Relaxed structures: Fd-3m Si(100) on R-3m NaInS2(10-14)

2 cells of Si(100) on 1 of NaInS2(10-14), with [011] along [1-210]; the film is strained by +2.9% and −0.9% in the plane and −0.8% along its normal. The learned potential PET-MAD placed the film on the substrate, for up to three pairs of terminations. DFT then relaxed up to 6 Å on each side of the interface, with the rest of the substrate held and the rest of the film rigid, and the same atoms of each slab alone.

The interface (H4In7Na7S14Si34), relaxed in r2SCAN+rVV10:
66
Lattice="3.8076 0 0 0 7.9018 0 0 0 56" pbc="T T F"
S 1.908 6.941 7.264
Na 0.003 4.764 7.424
S 1.902 2.556 7.563
In 0.003 0.693 7.699
S 0 0.837 10.235
In 1.904 2.686 10.212
Na 1.904 6.601 10.173
S 0 4.488 10.304
S 1.904 2.686 12.871
Na 0 0.563 12.97
In 0 4.514 12.97
S 1.904 6.342 13.069
S 0 4.521 15.611
Na 1.904 2.398 15.71
In 1.904 6.348 15.71
S 0 0.275 15.809
In 0 0.281 18.45
Na 0 4.232 18.45
S 1.904 6.355 18.351
S 1.904 2.109 18.549
S 0.022 0.309 21.093
In 1.945 2.15 21.165
Na 1.926 6.061 21.181
S 0.027 3.92 21.357
S 1.684 1.844 23.91
S 1.796 5.893 24.04
Na 3.665 7.839 23.956
In 0.014 3.898 24.169
Si 2.575 2.244 25.921
Si 1.899 6.128 26.188
Si 1.896 0.326 27.237
Si 1.811 4.056 27.274
Si 3.787 0.193 28.657
Si 3.728 4.098 28.677
Si 3.764 2.142 30.019
Si 3.768 6.103 29.983
Si 1.86 2.142 31.382
Si 1.86 6.093 31.382
Si 1.86 0.166 32.702
Si 1.86 4.117 32.702
Si 3.764 0.166 34.075
Si 3.764 4.117 34.075
Si 3.764 2.142 35.395
Si 3.764 6.093 35.395
Si 1.86 2.142 36.767
Si 1.86 6.093 36.767
Si 1.86 0.166 38.088
Si 1.86 4.117 38.088
Si 3.764 0.166 39.46
Si 3.764 4.117 39.46
Si 3.764 2.142 40.78
Si 3.764 6.093 40.78
Si 1.86 2.142 42.153
Si 1.86 6.093 42.153
Si 1.86 0.167 43.469
Si 1.86 4.118 43.469
Si 3.763 0.143 44.842
Si 3.763 4.094 44.842
Si 3.763 2.117 46.162
Si 3.763 6.068 46.162
Si 1.859 2.431 47.472
Si 1.859 6.382 47.472
H 1.855 3.886 47.763
H 1.855 7.837 47.763
H 1.863 1.787 48.808
H 1.863 5.737 48.808

The strained slab of Fd-3m Si(100) alone (H4Si34), relaxed in r2SCAN+rVV10:
38
Lattice="3.8076 0 0 0 7.9018 0 0 0 36" pbc="T T F"
Si 1.565 2.303 6.68
Si 1.566 6.254 6.677
Si 2.067 0.327 7.874
Si 2.066 4.279 7.874
Si 0.154 0.328 9.269
Si 0.154 4.279 9.269
Si 0.136 2.303 10.608
Si 0.136 6.254 10.608
Si 2.039 2.303 11.998
Si 2.039 6.254 11.998
Si 2.039 0.328 13.318
Si 2.039 4.278 13.318
Si 0.136 0.328 14.691
Si 0.136 4.278 14.691
Si 0.135 2.303 16.011
Si 0.135 6.254 16.011
Si 2.039 2.303 17.383
Si 2.039 6.254 17.383
Si 2.039 0.328 18.703
Si 2.039 4.278 18.703
Si 0.136 0.328 20.076
Si 0.136 4.278 20.076
Si 0.135 2.303 21.396
Si 0.135 6.254 21.396
Si 2.039 2.303 22.768
Si 2.039 6.254 22.768
Si 2.04 0.328 24.085
Si 2.04 4.279 24.085
Si 0.135 0.304 25.458
Si 0.135 4.255 25.458
Si 0.135 2.278 26.778
Si 0.135 6.229 26.778
Si 2.038 2.593 28.088
Si 2.038 6.544 28.088
H 2.034 0.096 28.378
H 2.034 4.047 28.378
H 2.042 1.948 29.423
H 2.042 5.899 29.423
